Relaxed structures from a DFT study of V on Si's site at the extrinsic stacking fault on (111) in SiC (F-43m)

They can include metastable forms and reference structures, such as a clean host or a free molecule. Learned potentials proposed many of the starting structures, and made any amorphous part.

A guest at one site (C120Si119V, charge +1), relaxed in r2SCAN:
240
Lattice="9.2414 -5.3355 0 0 10.671 0 0 0 25.1666" pbc="T T T"
C 4.621 -2.668 1.879
C 7.702 -2.668 1.879
C 0 0 1.879
C 3.081 0 1.879
C 6.161 0 1.879
C 1.541 2.668 1.879
C 4.621 2.668 1.879
C 7.702 2.668 1.879
C 0 5.335 1.879
C 3.081 5.336 1.879
C 6.161 5.336 1.879
C 1.541 8.003 1.879
Si 6.161 -3.557 2.503
Si 1.541 -0.889 2.503
Si 4.621 -0.889 2.503
Si 7.702 -0.889 2.503
Si 0 1.779 2.503
Si 3.081 1.779 2.503
Si 6.161 1.779 2.503
Si 1.541 4.446 2.503
Si 4.621 4.446 2.503
Si 7.702 4.446 2.503
Si 0 7.114 2.503
Si 3.081 7.114 2.503
C 6.161 -3.557 4.394
C 1.541 -0.889 4.394
C 4.621 -0.889 4.394
C 7.702 -0.889 4.394
C 0 1.779 4.394
C 3.081 1.779 4.394
C 6.161 1.779 4.394
C 1.541 4.446 4.394
C 4.621 4.446 4.394
C 7.702 4.446 4.394
C 0 7.114 4.394
C 3.081 7.114 4.394
Si 7.701 -4.446 5.015
Si 3.081 -1.779 5.016
Si 6.161 -1.778 5.016
Si 1.541 0.889 5.015
Si 4.621 0.889 5.016
Si 7.701 0.889 5.016
Si 0 3.557 5.016
Si 3.081 3.557 5.016
Si 6.161 3.557 5.016
Si 1.541 6.225 5.016
Si 4.621 6.225 5.016
Si 0 8.892 5.015
C 7.701 -4.446 6.91
C 3.081 -1.778 6.91
C 6.161 -1.778 6.91
C 1.541 0.889 6.91
C 4.622 0.89 6.91
C 7.702 0.889 6.91
C 0 3.557 6.91
C 3.081 3.557 6.91
C 6.161 3.557 6.91
C 1.541 6.224 6.91
C 4.621 6.225 6.91
C 0 8.892 6.91
Si 4.621 -2.668 7.531
Si 7.701 -2.666 7.527
Si 0 0 7.523
Si 3.082 0 7.527
Si 6.161 0 7.531
Si 1.541 2.669 7.527
Si 4.621 2.668 7.531
Si 7.701 2.667 7.527
Si 0 5.335 7.531
Si 3.081 5.336 7.531
Si 6.16 5.336 7.527
Si 1.541 8.002 7.527
C 4.621 -2.667 9.425
C 7.699 -2.667 9.424
C 0 0 9.43
C 3.083 0.002 9.424
C 6.161 0 9.424
C 1.543 2.669 9.424
C 4.622 2.668 9.425
C 7.702 2.665 9.424
C 0 5.335 9.425
C 3.081 5.336 9.424
C 6.159 5.337 9.424
C 1.541 8.001 9.424
Si 1.549 -0.894 10.03
Si 0 1.788 10.03
Si 7.693 4.441 10.03
Si 6.159 -3.555 10.051
Si 4.624 -0.89 10.052
Si 7.701 -0.887 10.052
Si 3.084 1.78 10.051
Si 6.16 1.777 10.052
Si 1.541 4.449 10.052
Si 4.619 4.446 10.052
Si 0.001 7.111 10.051
Si 3.083 7.112 10.052
C 6.156 -3.554 11.949
C 1.583 -0.913 11.937
C 4.624 -0.889 11.949
C 7.699 -0.886 11.949
C 0 1.827 11.937
C 3.086 1.781 11.948
C 6.16 1.775 11.949
C 1.543 4.449 11.949
C 4.618 4.447 11.949
C 7.659 4.422 11.937
C 0 7.108 11.948
C 3.082 7.111 11.949
V 0 0 12.537
Si 4.616 -2.665 12.58
Si 7.677 -2.654 12.587
Si 3.105 0.014 12.587
Si 6.161 0 12.582
Si 7.701 2.64 12.587
Si 1.565 2.682 12.587
Si 4.627 2.671 12.58
Si 0 5.329 12.58
Si 3.081 5.336 12.582
Si 6.137 5.349 12.587
Si 1.541 7.975 12.587
C 4.62 -2.667 14.463
C 7.699 -2.663 14.464
C 0.001 0 14.463
C 3.086 0 14.464
C 6.162 0 14.464
C 1.544 2.672 14.464
C 4.623 2.669 14.463
C 7.7 2.663 14.464
C 0.001 5.334 14.463
C 3.081 5.335 14.464
C 6.157 5.336 14.464
C 1.543 7.999 14.464
Si 7.68 -4.434 15.099
Si 3.084 -1.78 15.103
Si 6.156 -1.775 15.105
Si 1.563 0.902 15.099
Si 4.627 0.892 15.105
Si 7.701 0.883 15.105
Si 0.001 3.56 15.103
Si 3.087 3.561 15.105
Si 6.159 3.556 15.103
Si 1.541 6.218 15.105
Si 4.615 6.228 15.105
Si 0.001 8.867 15.099
C 7.702 -4.446 16.984
C 3.081 -1.779 16.988
C 6.161 -1.778 16.99
C 1.54 0.889 16.984
C 4.622 0.89 16.99
C 7.702 0.888 16.99
C 0.001 3.557 16.988
C 3.082 3.557 16.99
C 6.161 3.557 16.988
C 1.541 6.224 16.99
C 4.621 6.225 16.99
C 0.001 8.893 16.984
Si 4.621 -2.668 17.622
Si 7.702 -2.665 17.619
Si 0.001 0 17.617
Si 3.083 -0.001 17.619
Si 6.162 0 17.622
Si 1.541 2.67 17.619
Si 4.621 2.668 17.622
Si 7.699 2.667 17.619
Si 0.001 5.336 17.622
Si 3.081 5.336 17.622
Si 6.159 5.334 17.619
Si 1.543 8.002 17.619
C 4.621 -2.667 19.502
C 7.702 -2.669 19.5
C 0.001 0 19.497
C 3.08 0 19.5
C 6.162 0 19.502
C 1.541 2.667 19.5
C 4.622 2.668 19.502
C 7.702 2.668 19.5
C 0.001 5.335 19.502
C 3.081 5.336 19.502
C 6.162 5.336 19.5
C 1.54 8.004 19.5
Si 6.161 -3.557 20.132
Si 1.541 -0.889 20.132
Si 4.621 -0.889 20.133
Si 7.702 -0.889 20.133
Si 0.001 1.778 20.132
Si 3.081 1.779 20.132
Si 6.162 1.779 20.133
Si 1.541 4.446 20.133
Si 4.621 4.446 20.133
Si 7.702 4.446 20.132
Si 0.001 7.114 20.132
Si 3.081 7.114 20.133
C 6.161 -3.557 22.016
C 1.54 -0.889 22.015
C 4.621 -0.889 22.016
C 7.702 -0.89 22.016
C 0.001 1.778 22.015
C 3.081 1.779 22.016
C 6.162 1.779 22.016
C 1.541 4.446 22.016
C 4.622 4.447 22.016
C 7.702 4.446 22.015
C 0.001 7.114 22.016
C 3.081 7.114 22.016
Si 7.702 -4.446 22.644
Si 3.081 -1.778 22.645
Si 6.161 -1.778 22.645
Si 1.541 0.889 22.644
Si 4.621 0.89 22.645
Si 7.702 0.889 22.645
Si 0.001 3.557 22.645
Si 3.081 3.557 22.645
Si 6.162 3.557 22.645
Si 1.541 6.225 22.645
Si 4.621 6.225 22.645
Si 0.001 8.893 22.644
C 7.702 -4.446 24.53
C 3.081 -1.778 24.531
C 6.161 -1.778 24.531
C 1.541 0.889 24.53
C 4.621 0.889 24.531
C 7.702 0.889 24.531
C 0.001 3.557 24.531
C 3.081 3.557 24.531
C 6.162 3.557 24.531
C 1.541 6.225 24.531
C 4.621 6.225 24.531
C 0.001 8.893 24.53
Si 4.621 -2.668 25.157
Si 7.702 -2.668 25.157
Si 0.001 0 25.157
Si 3.081 0 25.157
Si 6.161 0 25.157
Si 1.541 2.668 25.157
Si 4.621 2.668 25.157
Si 7.702 2.668 25.157
Si 0.001 5.335 25.157
Si 3.081 5.336 25.157
Si 6.161 5.336 25.157
Si 1.541 8.003 25.157

A guest at one site (C120Si119V, charge +1), relaxed in r2SCAN:
240
Lattice="9.2414 -5.3355 0 0 10.671 0 0 0 25.1666" pbc="T T T"
C 4.621 -2.668 1.879
C 7.702 -2.668 1.879
C 0.001 0 1.879
C 3.081 0 1.879
C 6.161 0 1.879
C 1.541 2.668 1.879
C 4.621 2.668 1.879
C 7.702 2.668 1.879
C 0.001 5.335 1.879
C 3.081 5.335 1.879
C 6.162 5.336 1.879
C 1.541 8.003 1.879
Si 6.161 -3.557 2.506
Si 1.541 -0.889 2.506
Si 4.621 -0.889 2.506
Si 7.702 -0.889 2.506
Si 0 1.778 2.506
Si 3.081 1.778 2.506
Si 6.162 1.779 2.506
Si 1.541 4.446 2.506
Si 4.621 4.446 2.506
Si 7.702 4.446 2.506
Si 0.001 7.114 2.506
Si 3.081 7.114 2.506
C 6.161 -3.557 4.394
C 1.541 -0.889 4.394
C 4.621 -0.889 4.394
C 7.702 -0.889 4.394
C 0 1.779 4.394
C 3.081 1.779 4.394
C 6.162 1.779 4.394
C 1.541 4.446 4.394
C 4.621 4.446 4.394
C 7.702 4.446 4.394
C 0.001 7.114 4.394
C 3.081 7.114 4.394
Si 7.702 -4.446 5.018
Si 3.081 -1.779 5.018
Si 6.161 -1.778 5.018
Si 1.541 0.889 5.017
Si 4.621 0.889 5.018
Si 7.702 0.889 5.018
Si 0 3.557 5.018
Si 3.081 3.557 5.018
Si 6.162 3.557 5.018
Si 1.541 6.225 5.018
Si 4.621 6.225 5.018
Si 0.001 8.892 5.018
C 7.701 -4.446 6.909
C 3.081 -1.779 6.909
C 6.161 -1.778 6.909
C 1.541 0.889 6.909
C 4.621 0.889 6.909
C 7.702 0.889 6.909
C 0 3.557 6.909
C 3.081 3.557 6.909
C 6.162 3.557 6.909
C 1.541 6.224 6.909
C 4.621 6.225 6.909
C 0.001 8.892 6.909
Si 4.621 -2.668 7.531
Si 7.701 -2.667 7.53
Si 0 0 7.529
Si 3.081 0 7.529
Si 6.161 0 7.531
Si 1.541 2.668 7.529
Si 4.622 2.668 7.53
Si 7.702 2.668 7.531
Si 0 5.336 7.531
Si 3.081 5.336 7.531
Si 6.161 5.336 7.531
Si 1.541 8.003 7.53
C 4.621 -2.668 9.424
C 7.7 -2.667 9.423
C 0 0 9.422
C 3.081 0 9.422
C 6.162 0 9.424
C 1.541 2.668 9.422
C 4.622 2.668 9.423
C 7.702 2.667 9.424
C 0 5.336 9.424
C 3.081 5.336 9.424
C 6.161 5.336 9.424
C 1.541 8.002 9.423
Si 6.161 -3.557 10.05
Si 9.24 -3.556 10.043
Si 4.622 -0.89 10.045
Si 7.701 -0.889 10.05
Si 3.083 1.78 10.043
Si 6.162 1.779 10.05
Si 1.541 4.447 10.045
Si 4.621 4.447 10.05
Si 7.701 4.446 10.045
Si 0 7.114 10.05
Si 3.081 7.114 10.05
Si 1.541 9.779 10.043
C 6.161 -3.556 11.949
C 9.239 -3.556 11.945
C 4.622 -0.89 11.948
C 7.701 -0.889 11.949
C 3.083 1.78 11.945
C 6.162 1.779 11.949
C 1.541 4.448 11.948
C 4.622 4.446 11.949
C 7.7 4.446 11.948
C 0.001 7.113 11.949
C 3.08 7.113 11.949
C 1.541 9.779 11.945
Si 0.002 0.001 12.543
Si 3.08 0.001 12.543
Si 1.541 2.666 12.543
Si 7.697 -2.665 12.568
Si 6.162 0.002 12.569
Si 9.24 0 12.569
Si 4.625 2.67 12.568
Si 7.703 2.666 12.569
Si 3.083 5.335 12.569
Si 6.16 5.337 12.569
Si 1.541 7.998 12.568
Si 4.62 8.002 12.569
C 7.696 -2.665 14.461
C 3.111 -0.017 14.452
C 6.163 0.001 14.461
C 9.24 0.001 14.46
C 1.541 2.702 14.452
C 4.626 2.671 14.461
C 7.702 2.666 14.461
C 3.082 5.336 14.461
C 6.16 5.337 14.461
C 9.212 5.318 14.452
C 1.541 7.997 14.461
C 4.621 8.002 14.46
Si 7.68 -4.432 15.106
Si 6.156 -1.775 15.099
Si 9.219 -1.767 15.106
V 1.541 0.889 15.096
Si 4.643 0.903 15.106
Si 7.702 0.889 15.099
Si 3.104 3.569 15.106
Si 6.167 3.56 15.099
Si 1.541 6.218 15.099
Si 4.621 6.225 15.099
Si 0.002 8.867 15.106
Si 3.08 8.867 15.106
C 6.161 -1.778 16.989
C 9.238 -1.774 16.991
C 1.541 0.889 17.003
C 4.627 0.89 16.991
C 7.702 0.889 16.988
C 3.085 3.562 16.991
C 6.162 3.557 16.989
C 9.24 3.552 16.991
C 1.541 6.224 16.989
C 4.621 6.225 16.988
C 7.696 6.226 16.991
C 3.083 8.887 16.991
Si 4.626 -2.672 17.623
Si 7.698 -2.666 17.625
Si 3.109 -0.016 17.622
Si 6.168 -0.002 17.623
Si 1.541 2.7 17.622
Si 4.625 2.67 17.625
Si 7.696 2.664 17.623
Si -0.001 5.342 17.623
Si 3.082 5.342 17.623
Si 6.155 5.333 17.623
Si 9.214 5.319 17.622
Si 1.541 7.999 17.625
C 4.622 -2.669 19.503
C 7.701 -2.667 19.503
C 0.001 0 19.499
C 3.081 0 19.499
C 6.162 0 19.503
C 1.541 2.667 19.499
C 4.622 2.668 19.503
C 7.701 2.667 19.503
C 0 5.336 19.503
C 3.081 5.336 19.503
C 6.161 5.335 19.503
C 1.541 8.002 19.503
Si 6.161 -3.558 20.137
Si 9.24 -3.556 20.134
Si 4.625 -0.892 20.136
Si 7.702 -0.889 20.137
Si 3.083 1.78 20.134
Si 6.162 1.778 20.137
Si 4.621 4.447 20.137
Si 7.698 4.444 20.136
Si 1.541 4.451 20.136
Si 0 7.114 20.137
Si 3.082 7.114 20.137
Si 1.541 9.78 20.134
C 6.161 -3.557 22.018
C 1.541 -0.889 22.015
C 4.62 -0.889 22.016
C 7.702 -0.889 22.018
C 0.001 1.778 22.015
C 3.081 1.778 22.015
C 6.161 1.778 22.018
C 1.541 4.445 22.016
C 4.621 4.446 22.018
C 7.702 4.447 22.016
C 0.001 7.114 22.018
C 3.081 7.114 22.018
Si 7.702 -4.446 22.648
Si 3.081 -1.779 22.648
Si 6.162 -1.779 22.648
Si 1.541 0.889 22.647
Si 4.621 0.89 22.648
Si 7.702 0.889 22.649
Si 0 3.557 22.648
Si 3.081 3.557 22.648
Si 6.161 3.557 22.648
Si 1.541 6.225 22.648
Si 4.621 6.225 22.649
Si 0.001 8.892 22.648
C 7.702 -4.446 24.531
C 3.081 -1.778 24.531
C 6.161 -1.778 24.531
C 1.541 0.889 24.53
C 4.621 0.889 24.531
C 7.702 0.889 24.532
C 0.001 3.557 24.531
C 3.081 3.557 24.531
C 6.162 3.557 24.531
C 1.541 6.224 24.531
C 4.621 6.225 24.532
C 0.001 8.893 24.531
Si 4.621 -2.668 25.16
Si 7.702 -2.668 25.16
Si 0.001 0 25.16
Si 3.081 0 25.16
Si 6.161 0 25.16
Si 1.541 2.668 25.16
Si 4.621 2.668 25.16
Si 7.702 2.668 25.16
Si 0 5.335 25.16
Si 3.081 5.335 25.16
Si 6.162 5.336 25.16
Si 1.541 8.003 25.16

A guest at one site (C120Si119V, charge +1), relaxed in r2SCAN:
240
Lattice="9.2414 -5.3355 0 0 10.671 0 0 0 25.1666" pbc="T T T"
C 4.621 -2.669 1.878
C 7.701 -2.668 1.878
C 0 -0.001 1.878
C 3.08 -0.001 1.878
C 6.161 -0.001 1.878
C 1.54 2.667 1.878
C 4.621 2.667 1.878
C 7.701 2.667 1.878
C 0 5.335 1.878
C 3.08 5.335 1.878
C 6.161 5.335 1.878
C 1.54 8.002 1.878
Si 6.161 -3.558 2.501
Si 4.621 -0.891 2.499
Si 7.701 -0.89 2.5
Si -0.001 1.778 2.499
Si 3.08 1.778 2.499
Si 6.161 1.778 2.499
Si 1.54 4.446 2.499
Si 4.621 4.446 2.499
Si 7.701 4.446 2.5
Si 0 7.113 2.501
Si 3.08 7.113 2.5
Si 1.54 9.781 2.499
C 6.161 -3.558 4.394
C 4.621 -0.891 4.393
C 7.701 -0.89 4.394
C -0.001 1.778 4.393
C 3.08 1.778 4.393
C 6.162 1.778 4.393
C 1.54 4.446 4.393
C 4.621 4.446 4.393
C 7.701 4.446 4.394
C 0 7.113 4.394
C 3.08 7.113 4.394
C 1.54 9.78 4.393
Si 6.161 -1.78 5.015
Si 1.538 0.887 5.008
Si 4.623 0.887 5.008
Si 7.702 0.888 5.015
Si 0 3.557 5.011
Si 3.08 3.558 5.008
Si 6.161 3.557 5.011
Si 1.54 6.225 5.015
Si 4.621 6.225 5.015
Si 7.7 6.224 5.015
Si -0.001 8.891 5.015
Si 3.08 8.891 5.011
C 6.162 -1.779 6.91
C 9.24 -1.779 6.908
C 1.538 0.887 6.906
C 4.623 0.887 6.906
C 7.702 0.888 6.91
C 3.08 3.559 6.906
C 6.162 3.557 6.908
C 1.541 6.225 6.91
C 4.62 6.225 6.91
C 7.701 6.223 6.91
C -0.001 8.892 6.91
C 3.08 8.891 6.908
Si 4.623 -2.668 7.532
Si 7.7 -2.67 7.532
Si 3.08 0.001 7.506
Si 6.165 -0.003 7.531
Si 1.542 2.666 7.506
Si 4.619 2.666 7.506
Si 7.702 2.665 7.532
Si 0.001 5.337 7.532
Si 3.08 5.34 7.531
Si 6.16 5.337 7.532
Si 9.237 5.332 7.531
Si 1.538 8.003 7.532
C 4.622 -2.669 9.424
C 7.7 -2.669 9.424
C 3.08 -0.034 9.416
C 6.166 -0.004 9.425
C 1.512 2.684 9.416
C 4.65 2.684 9.416
C 7.702 2.666 9.424
C 0 5.337 9.424
C 3.08 5.341 9.425
C 6.161 5.337 9.424
C 9.236 5.332 9.425
C 1.539 8.002 9.424
Si 6.161 -3.558 10.062
Si 9.22 -3.572 10.069
Si 4.644 -0.901 10.069
Si 7.707 -0.893 10.062
V 3.081 1.778 10.062
Si 6.182 1.764 10.069
Si 7.695 4.442 10.062
Si 1.542 4.471 10.069
Si 4.619 4.471 10.069
Si 0 7.113 10.062
Si 3.081 7.12 10.062
Si 1.518 9.77 10.069
C 6.161 -3.558 11.951
C 9.236 -3.558 11.954
C 4.624 -0.894 11.954
C 7.701 -0.89 11.952
C 3.08 1.778 11.969
C 6.167 1.777 11.953
C 7.701 4.446 11.952
C 1.538 4.451 11.954
C 4.623 4.451 11.954
C 0 7.113 11.951
C 3.08 7.114 11.952
C 1.537 9.777 11.954
Si 7.695 -2.666 12.586
Si 3.081 -0.033 12.585
Si 6.165 -0.003 12.588
Si 9.236 0.004 12.586
Si 1.513 2.683 12.585
Si 4.648 2.683 12.585
Si 7.707 2.67 12.586
Si 3.081 5.339 12.588
Si 6.166 5.339 12.586
Si 9.238 5.333 12.588
Si 1.539 7.996 12.586
Si 4.622 7.996 12.586
C 7.7 -2.668 14.465
C 3.081 -0.001 14.461
C 6.162 -0.001 14.465
C 1.54 2.667 14.461
C 4.621 2.667 14.461
C 7.702 2.667 14.465
C -0.001 5.336 14.465
C 3.081 5.336 14.465
C 6.162 5.336 14.465
C 1.54 8.002 14.465
C 4.621 8.002 14.465
C 0 10.67 14.465
Si 7.701 -4.446 15.104
Si 6.16 -1.78 15.104
Si 9.237 -1.777 15.103
Si 1.538 0.888 15.101
Si 4.623 0.888 15.101
Si 7.701 0.889 15.104
Si 3.081 3.559 15.101
Si 6.165 3.559 15.103
Si 1.54 6.224 15.104
Si 4.621 6.224 15.104
Si 0.001 8.891 15.104
Si 3.08 8.887 15.103
C 7.701 -4.447 16.99
C 3.081 -1.779 16.989
C 6.161 -1.779 16.989
C 1.541 0.889 16.987
C 4.621 0.889 16.987
C 7.701 0.889 16.989
C 0.001 3.556 16.989
C 3.081 3.556 16.987
C 6.161 3.556 16.988
C 1.54 6.224 16.99
C 4.621 6.224 16.99
C 0 8.892 16.99
Si 4.621 -2.668 17.619
Si 7.701 -2.669 17.619
Si 0 -0.001 17.619
Si 3.081 0 17.618
Si 6.161 -0.001 17.619
Si 1.541 2.667 17.618
Si 4.62 2.667 17.618
Si 7.701 2.667 17.619
Si 0 5.335 17.619
Si 3.081 5.335 17.619
Si 6.161 5.335 17.619
Si 1.54 8.003 17.619
C 4.621 -2.668 19.501
C 7.701 -2.668 19.501
C 0 -0.001 19.501
C 3.081 -0.001 19.5
C 6.161 -0.001 19.501
C 1.54 2.667 19.5
C 4.621 2.667 19.501
C 7.701 2.667 19.501
C 0 5.335 19.501
C 3.081 5.334 19.501
C 6.161 5.335 19.501
C 1.54 8.003 19.501
Si 6.161 -3.558 20.13
Si 1.54 -0.89 20.13
Si 4.621 -0.89 20.13
Si 7.701 -0.89 20.13
Si 0 1.778 20.13
Si 3.081 1.778 20.13
Si 6.161 1.778 20.13
Si 1.54 4.445 20.13
Si 4.621 4.445 20.13
Si 7.701 4.446 20.131
Si 0 7.113 20.13
Si 3.081 7.113 20.13
C 6.161 -3.558 22.016
C 1.54 -0.89 22.016
C 4.621 -0.89 22.016
C 7.701 -0.89 22.016
C 0 1.778 22.016
C 3.081 1.778 22.016
C 6.161 1.778 22.016
C 1.54 4.445 22.016
C 4.621 4.445 22.016
C 7.701 4.446 22.016
C 0 7.113 22.016
C 3.081 7.113 22.016
Si 7.701 -4.447 22.642
Si 3.081 -1.779 22.642
Si 6.161 -1.779 22.642
Si 1.54 0.889 22.642
Si 4.621 0.889 22.642
Si 7.701 0.889 22.642
Si 0 3.556 22.642
Si 3.081 3.556 22.642
Si 6.161 3.556 22.642
Si 1.54 6.224 22.642
Si 4.621 6.224 22.642
Si 0 8.892 22.642
C 7.701 -4.447 24.53
C 3.08 -1.779 24.53
C 6.161 -1.779 24.53
C 1.54 0.888 24.53
C 4.621 0.888 24.53
C 7.701 0.889 24.53
C 0 3.556 24.53
C 3.08 3.556 24.53
C 6.161 3.556 24.53
C 1.54 6.224 24.53
C 4.621 6.224 24.53
C 0 8.892 24.53
Si 4.621 -2.669 25.154
Si 7.701 -2.668 25.154
Si 0 -0.001 25.154
Si 3.08 -0.001 25.154
Si 6.161 -0.001 25.154
Si 1.54 2.667 25.154
Si 4.621 2.667 25.154
Si 7.701 2.667 25.154
Si 0 5.335 25.154
Si 3.08 5.335 25.154
Si 6.161 5.335 25.154
Si 1.54 8.002 25.154

A guest at one site (C120Si119V, charge +1), relaxed in r2SCAN:
240
Lattice="9.2414 -5.3355 0 0 10.671 0 0 0 25.1666" pbc="T T T"
C 4.62 -2.668 1.88
C 7.701 -2.668 1.879
C 0 0 1.879
C 3.08 0 1.879
C 6.161 0 1.88
C 1.54 2.667 1.879
C 4.621 2.668 1.88
C 7.701 2.668 1.879
C 0 5.335 1.88
C 3.08 5.335 1.88
C 6.161 5.335 1.879
C 1.54 8.003 1.879
Si 6.161 -3.557 2.508
Si 1.54 -0.889 2.508
Si 4.62 -0.889 2.509
Si 7.701 -0.89 2.509
Si 0 1.778 2.508
Si 3.08 1.778 2.508
Si 6.161 1.778 2.509
Si 1.54 4.446 2.509
Si 4.621 4.446 2.509
Si 7.701 4.446 2.508
Si 0 7.114 2.508
Si 3.08 7.114 2.509
C 6.161 -3.557 4.395
C 1.54 -0.889 4.395
C 4.62 -0.889 4.395
C 7.701 -0.89 4.395
C 0 1.778 4.395
C 3.08 1.778 4.395
C 6.161 1.778 4.395
C 1.54 4.446 4.395
C 4.621 4.446 4.395
C 7.701 4.446 4.395
C 0 7.114 4.395
C 3.08 7.114 4.395
Si 7.701 -4.446 5.021
Si 3.08 -1.779 5.021
Si 6.161 -1.779 5.021
Si 1.54 0.889 5.021
Si 4.621 0.889 5.021
Si 7.701 0.889 5.021
Si 0 3.557 5.021
Si 3.08 3.557 5.021
Si 6.161 3.557 5.021
Si 1.54 6.225 5.021
Si 4.62 6.225 5.021
Si 0 8.892 5.021
C 7.701 -4.446 6.91
C 3.08 -1.779 6.91
C 6.161 -1.779 6.91
C 1.54 0.889 6.91
C 4.621 0.889 6.91
C 7.701 0.889 6.91
C 0 3.557 6.91
C 3.08 3.557 6.91
C 6.161 3.557 6.91
C 1.54 6.225 6.91
C 4.62 6.225 6.91
C 0 8.892 6.91
Si 4.62 -2.668 7.534
Si 7.701 -2.668 7.534
Si 0 0 7.533
Si 3.08 0 7.534
Si 6.161 0 7.534
Si 1.54 2.668 7.534
Si 4.621 2.668 7.534
Si 7.701 2.668 7.534
Si 0 5.335 7.534
Si 3.08 5.335 7.534
Si 6.161 5.335 7.534
Si 1.54 8.003 7.534
C 4.62 -2.668 9.425
C 7.701 -2.668 9.425
C 0 0 9.424
C 3.08 0 9.425
C 6.161 0 9.425
C 1.54 2.668 9.425
C 4.621 2.668 9.425
C 7.701 2.668 9.425
C 0 5.335 9.425
C 3.08 5.335 9.425
C 6.161 5.335 9.425
C 1.54 8.003 9.425
Si 1.54 -0.89 10.05
Si 0 1.779 10.05
Si 7.701 4.446 10.05
Si 6.161 -3.557 10.051
Si 4.621 -0.889 10.051
Si 7.701 -0.889 10.051
Si 3.08 1.778 10.051
Si 6.161 1.778 10.051
Si 1.54 4.446 10.051
Si 4.62 4.446 10.051
Si 0 7.114 10.051
Si 3.08 7.114 10.051
C 6.161 -3.557 11.949
C 1.54 -0.89 11.949
C 4.621 -0.89 11.95
C 7.701 -0.889 11.95
C 0 1.779 11.949
C 3.08 1.778 11.949
C 6.16 1.778 11.95
C 1.54 4.447 11.95
C 4.62 4.446 11.95
C 7.701 4.446 11.949
C 0 7.114 11.949
C 3.081 7.114 11.95
Si 4.621 -2.668 12.568
Si 7.7 -2.667 12.565
Si 0 0 12.56
Si 3.082 0 12.565
Si 6.161 0 12.569
Si 1.541 2.669 12.565
Si 4.62 2.668 12.568
Si 7.7 2.666 12.565
Si 0 5.336 12.568
Si 3.08 5.335 12.569
Si 6.159 5.335 12.565
Si 1.541 8.002 12.565
C 4.621 -2.668 14.462
C 7.701 -2.665 14.461
C 0 0 14.466
C 3.082 -0.002 14.461
C 6.161 0 14.461
C 1.54 2.67 14.461
C 4.62 2.667 14.462
C 7.699 2.667 14.461
C 0 5.336 14.462
C 3.08 5.335 14.461
C 6.159 5.334 14.461
C 1.542 8.002 14.461
Si 7.693 -4.442 15.067
Si 3.083 -1.78 15.089
Si 6.159 -1.777 15.09
Si 1.548 0.894 15.067
Si 4.623 0.89 15.09
Si 7.7 0.887 15.09
Si 0 3.56 15.089
Si 3.082 3.559 15.09
Si 6.158 3.555 15.089
Si 1.541 6.222 15.09
Si 4.618 6.225 15.09
Si 0 8.883 15.067
C 7.659 -4.422 16.974
C 3.085 -1.782 16.986
C 6.159 -1.776 16.987
C 1.582 0.913 16.974
C 4.624 0.889 16.987
C 7.699 0.886 16.987
C 0 3.563 16.986
C 3.082 3.56 16.987
C 6.156 3.554 16.986
C 1.542 6.222 16.987
C 4.617 6.224 16.987
C 0 8.844 16.974
Si 4.626 -2.671 17.618
Si 7.701 -2.64 17.625
V 0 0 17.574
Si 3.105 -0.014 17.625
Si 6.161 0 17.62
Si 1.54 2.696 17.625
Si 4.615 2.664 17.618
Si 7.677 2.653 17.625
Si 0 5.341 17.618
Si 3.08 5.335 17.62
Si 6.136 5.321 17.625
Si 1.564 7.989 17.625
C 4.622 -2.669 19.502
C 7.699 -2.663 19.503
C 0 0 19.501
C 3.085 -0.001 19.503
C 6.161 0 19.502
C 1.542 2.672 19.503
C 4.619 2.667 19.502
C 7.698 2.663 19.503
C 0 5.337 19.502
C 3.08 5.335 19.502
C 6.156 5.335 19.503
C 1.543 7.999 19.503
Si 6.158 -3.556 20.137
Si 1.562 -0.902 20.133
Si 4.627 -0.892 20.139
Si 7.7 -0.883 20.139
Si 0 1.804 20.133
Si 3.083 1.78 20.137
Si 6.155 1.774 20.139
Si 4.614 4.443 20.139
Si 7.679 4.433 20.133
Si 1.541 4.453 20.139
Si 0 7.111 20.137
Si 3.086 7.11 20.139
C 6.161 -3.557 22.016
C 1.539 -0.889 22.012
C 4.621 -0.89 22.018
C 7.701 -0.889 22.018
C 0 1.777 22.012
C 3.08 1.778 22.016
C 6.16 1.778 22.018
C 1.54 4.447 22.018
C 4.62 4.446 22.018
C 7.702 4.447 22.012
C 0 7.114 22.016
C 3.081 7.113 22.018
Si 7.7 -4.446 22.648
Si 3.083 -1.78 22.65
Si 1.542 0.89 22.648
Si 0 3.56 22.65
Si 6.158 3.555 22.65
Si 0 8.891 22.648
Si 6.161 -1.779 22.651
Si 4.62 0.889 22.651
Si 7.701 0.889 22.651
Si 3.08 3.557 22.651
Si 1.54 6.225 22.651
Si 4.621 6.224 22.651
C 7.702 -4.447 24.529
C 3.079 -1.778 24.531
C 6.161 -1.779 24.532
C 1.54 0.889 24.529
C 4.62 0.889 24.532
C 7.701 0.889 24.532
C 0 3.556 24.531
C 3.08 3.557 24.532
C 6.162 3.557 24.531
C 1.54 6.225 24.532
C 4.621 6.225 24.532
C 0 8.893 24.529
Si 4.62 -2.668 25.163
Si 7.701 -2.668 25.162
Si 0 0 25.162
Si 3.08 0 25.162
Si 6.161 0 25.163
Si 1.54 2.667 25.162
Si 4.621 2.668 25.163
Si 7.701 2.668 25.162
Si 0 5.335 25.163
Si 3.08 5.335 25.163
Si 6.161 5.336 25.162
Si 1.54 8.003 25.162
